Relaxed crystal structures

LaFeGe3 (I4mm), relaxed in r2SCAN:
{"group": "I4mm", "cell": {"a": 4.404, "c": 9.914}, "sites": [["La", "2a", 0, 0, 0], ["Fe", "2a", 0, 0, 0.33], ["Ge", "2a", 0, 0, 0.5633], ["Ge", "4b", 0, 0.5, 0.2404]]}

LaFeGe3 (I4mm), no spin, relaxed in r2SCAN:
{"group": "I4mm", "cell": {"a": 4.339, "c": 9.97}, "sites": [["La", "2a", 0, 0, 0], ["Fe", "2a", 0, 0, 0.3326], ["Ge", "2a", 0, 0, 0.5592], ["Ge", "4b", 0, 0.5, 0.2426]]}

LaRuGe3 (I4mm), relaxed in r2SCAN:
{"group": "I4mm", "cell": {"a": 4.431, "c": 10.153}, "sites": [["La", "2a", 0, 0, 0], ["Ru", "2a", 0, 0, 0.3395], ["Ge", "2a", 0, 0, 0.5731], ["Ge", "4b", 0, 0.5, 0.2393]]}

LaRu4AlGe3 (I4mm), relaxed in r2SCAN:
{"group": "I4mm", "cell": {"a": 4.244, "c": 16.296}, "sites": [["La", "2a", 0, 0, 0], ["Ge", "2a", 0, 0, 0.5756], ["Ge", "2a", 0, 0, 0.4137], ["Ru", "4b", 0, 0.5, 0.1533], ["Ru", "4b", 0, 0.5, 0.3367], ["Al", "2a", 0, 0, 0.2359], ["Ge", "2a", 0, 0, 0.7569]]}

LaTaRu4Ge3 (I4mm), relaxed in r2SCAN:
{"group": "I4mm", "cell": {"a": 4.269, "c": 16.687}, "sites": [["La", "2a", 0, 0, 0], ["Ge", "2a", 0, 0, 0.58], ["Ge", "2a", 0, 0, 0.4223], ["Ru", "4b", 0, 0.5, 0.1574], ["Ru", "4b", 0, 0.5, 0.3447], ["Ta", "2a", 0, 0, 0.2447], ["Ge", "2a", 0, 0, 0.7631]]}

LaTaOs4Ge3 (I4mm), relaxed in r2SCAN:
{"group": "I4mm", "cell": {"a": 4.28, "c": 16.807}, "sites": [["La", "2a", 0, 0, 0], ["Ge", "2a", 0, 0, 0.5775], ["Ge", "2a", 0, 0, 0.4237], ["Os", "4b", 0, 0.5, 0.1557], ["Os", "4b", 0, 0.5, 0.346], ["Ta", "2a", 0, 0, 0.2439], ["Ge", "2a", 0, 0, 0.7635]]}

LaVRu4Ge3 (I4mm), relaxed in r2SCAN:
{"group": "I4mm", "cell": {"a": 4.202, "c": 16.613}, "sites": [["La", "2a", 0, 0, 0], ["Ge", "2a", 0, 0, 0.5821], ["Ge", "2a", 0, 0, 0.4225], ["Ru", "4b", 0, 0.5, 0.164], ["Ru", "4b", 0, 0.5, 0.3439], ["V", "2a", 0, 0, 0.2457], ["Ge", "2a", 0, 0, 0.764]]}

LaWRu4Ge3 (I4mm), relaxed in r2SCAN:
{"group": "I4mm", "cell": {"a": 4.23, "c": 16.819}, "sites": [["La", "2a", 0, 0, 0], ["Ge", "2a", 0, 0, 0.5807], ["Ge", "2a", 0, 0, 0.4254], ["Ru", "4b", 0, 0.5, 0.162], ["Ru", "4b", 0, 0.5, 0.3441], ["W", "2a", 0, 0, 0.2474], ["Ge", "2a", 0, 0, 0.7629]]}

LaWRu4Ge3 (P4/mmm), relaxed in r2SCAN:
{"group": "P4/mmm", "cell": {"a": 4.241, "c": 8.391}, "sites": [["La", "1a", 0, 0, 0], ["Ge", "2h", 0.5, 0.5, 0.1551], ["Ru", "4i", 0, 0.5, 0.3206], ["W", "1d", 0.5, 0.5, 0.5], ["Ge", "1b", 0, 0, 0.5]]}

LaWRu4Ge3 (I4mm), relaxed in r2SCAN:
{"group": "I4mm", "cell": {"a": 4.236, "c": 33.608}, "sites": [["La", "2a", 0, 0, 0.0007], ["Ge", "2a", 0, 0, 0.5422], ["Ru", "4b", 0, 0.5, 0.0827], ["W", "2a", 0, 0, 0.1252], ["Ge", "2a", 0, 0, 0.6337], ["Ru", "4b", 0, 0.5, 0.1738], ["Ge", "2a", 0, 0, 0.2143], ["La", "2a", 0, 0, 0.7543], ["Ge", "2a", 0, 0, 0.2919], ["Ru", "4b", 0, 0.5, 0.3336], ["W", "2a", 0, 0, 0.3782], ["Ge", "2a", 0, 0, 0.8783], ["Ru", "4b", 0, 0.5, 0.4233], ["Ge", "2a", 0, 0, 0.4646]]}

LaMoRu4Ge3 (I4mm), relaxed in r2SCAN:
{"group": "I4mm", "cell": {"a": 4.22, "c": 16.847}, "sites": [["La", "2a", 0, 0, 0], ["Ge", "2a", 0, 0, 0.5806], ["Ge", "2a", 0, 0, 0.4251], ["Ru", "4b", 0, 0.5, 0.1617], ["Ru", "4b", 0, 0.5, 0.3448], ["Mo", "2a", 0, 0, 0.2473], ["Ge", "2a", 0, 0, 0.7635]]}
